Relaxed structures: Im-3m Li(100) on P63/mmc Ti2AlN(0001)

3 cells of Li(100) on 5 of Ti2AlN(0001), with [01-1] along [1-100]; the film is strained by +4.9% and +0.9% in the plane and −4.0% along its normal. The learned potential PET-MAD placed the film on the substrate, for up to three pairs of terminations. DFT then relaxed up to 6 Å on each side of the interface, with the rest of the substrate held and the rest of the film rigid, and the same atoms of each slab alone.

The interface (Al10Li21N10Ti20), relaxed in r2SCAN+rVV10:
61
Lattice="0 5.1531 0 -7.4378 -2.5765 0 0 0 38.4" pbc="T T F"
Al -7.437 -0.862 7.506
Al -4.462 -0.862 7.506
Al -5.949 1.715 7.506
Al -2.974 1.715 7.506
Al -1.486 4.291 7.506
Ti -5.95 -1.719 9.733
Ti -4.463 0.858 9.733
Ti -1.488 0.858 9.733
Ti -2.975 3.434 9.733
Ti 0 3.434 9.733
N -5.951 0.001 10.905
N -2.976 0.001 10.905
N -0.001 0.001 10.905
N -4.464 2.577 10.905
N -1.489 2.577 10.905
Ti -4.464 -0.859 12.066
Ti -5.951 1.718 12.066
Ti -2.976 1.718 12.066
Ti -0.001 1.718 12.066
Ti -1.488 4.294 12.066
Al -5.95 -1.718 14.273
Al -4.463 0.859 14.273
Al -1.488 0.859 14.273
Al -2.975 3.435 14.273
Al 0 3.435 14.273
Ti -7.435 -0.865 16.518
Ti -4.464 -0.862 16.515
Ti -5.947 1.714 16.517
Ti -2.975 1.711 16.518
Ti -1.486 4.291 16.513
N -5.948 -0.001 17.682
N -2.976 0 17.672
N -7.433 2.577 17.673
N -4.462 2.577 17.682
N -1.486 2.571 17.674
Ti -5.941 -1.706 18.82
Ti -4.467 0.87 18.822
Ti -1.485 0.853 18.818
Ti -2.971 3.439 18.8
Ti 0 3.437 18.801
Li -3.093 -0.078 21.173
Li -7.322 2.5 21.164
Li -1.495 2.523 21.307
Li -6.073 -0.078 21.545
Li -4.357 2.496 21.531
Li -1.466 0.046 23.287
Li -4.157 -0.067 24.158
Li -6.216 2.487 24.155
Li -1.468 2.596 24.314
Li -6.424 -0.058 26.05
Li -1.466 -0.058 26.05
Li -3.945 2.518 26.05
Li -3.947 -0.056 27.673
Li -6.426 2.52 27.673
Li -1.468 2.52 27.673
Li -6.427 -0.051 29.263
Li -1.468 -0.051 29.263
Li -3.948 2.525 29.263
Li -3.951 -0.049 31.036
Li -6.43 2.527 31.036
Li -1.472 2.527 31.036

The strained slab of Im-3m Li(100) alone (Li21), relaxed in r2SCAN+rVV10:
21
Lattice="0 5.1531 0 -7.4378 -2.5765 0 0 0 23.04" pbc="T T F"
Li -3.947 -0.051 6.532
Li -6.426 2.525 6.532
Li -1.468 2.525 6.532
Li -6.424 -0.054 8.304
Li -1.465 -0.054 8.304
Li -3.944 2.523 8.304
Li -3.943 -0.058 9.896
Li -6.422 2.518 9.896
Li -1.464 2.518 9.896
Li -6.421 -0.061 11.522
Li -1.462 -0.061 11.522
Li -3.941 2.516 11.522
Li -3.944 -0.059 13.145
Li -6.423 2.518 13.145
Li -1.465 2.518 13.145
Li -6.423 -0.053 14.736
Li -1.465 -0.053 14.736
Li -3.944 2.523 14.736
Li -3.948 -0.052 16.508
Li -6.427 2.525 16.508
Li -1.468 2.525 16.508

The interface (Al10Li21N10Ti20), relaxed in r2SCAN+rVV10:
61
Lattice="0 5.1531 0 -7.4378 -2.5765 0 0 0 36" pbc="T T F"
Ti -7.437 -0.863 6.539
Ti -4.462 -0.863 6.539
Ti -5.949 1.714 6.539
Ti -2.974 1.714 6.539
Ti -1.487 4.29 6.539
N -5.95 0.001 7.696
N -2.975 0.001 7.696
N 0 0.001 7.696
N -4.463 2.577 7.696
N -1.488 2.577 7.696
Ti -5.949 -1.719 8.849
Ti -7.436 0.857 8.849
Ti -4.461 0.857 8.849
Ti -1.486 0.857 8.849
Ti -2.974 3.434 8.849
Al -4.463 -0.859 11.07
Al -5.95 1.718 11.07
Al -2.975 1.718 11.07
Al 0 1.718 11.07
Al -1.488 4.294 11.07
Ti -5.953 -1.718 13.297
Ti -4.465 0.861 13.294
Ti -1.489 0.859 13.297
Ti -2.976 3.437 13.294
Ti -0.002 3.438 13.298
N -5.949 0 14.466
N -2.972 0.001 14.464
N -4.466 2.577 14.466
N -1.488 2.576 14.466
N 0 5.152 14.471
Ti -4.462 -0.862 15.618
Ti -5.95 1.71 15.635
Ti -2.979 1.715 15.62
Ti -0.001 1.715 15.621
Ti -1.49 4.286 15.633
Al -5.941 -1.703 17.849
Al -1.508 0.871 17.846
Al -4.423 0.83 17.892
Al -3.028 3.41 17.889
Al -0.012 3.434 17.896
Li -0.004 1.59 19.972
Li -5.866 1.77 20.02
Li -1.589 4.359 20.008
Li -4.56 -0.883 20.212
Li -2.882 1.7 20.21
Li -0.04 3.353 21.933
Li -4.743 0.925 22.793
Li -2.721 3.53 22.788
Li -7.353 -1.786 22.888
Li -4.925 -1.684 24.678
Li -7.404 0.893 24.678
Li -2.446 0.893 24.678
Li -7.407 -1.682 26.301
Li -4.928 0.895 26.301
Li -2.448 3.471 26.301
Li -4.928 -1.677 27.892
Li -7.407 0.9 27.892
Li -2.449 0.9 27.892
Li -7.41 -1.675 29.664
Li -4.931 0.902 29.664
Li -2.452 3.478 29.664
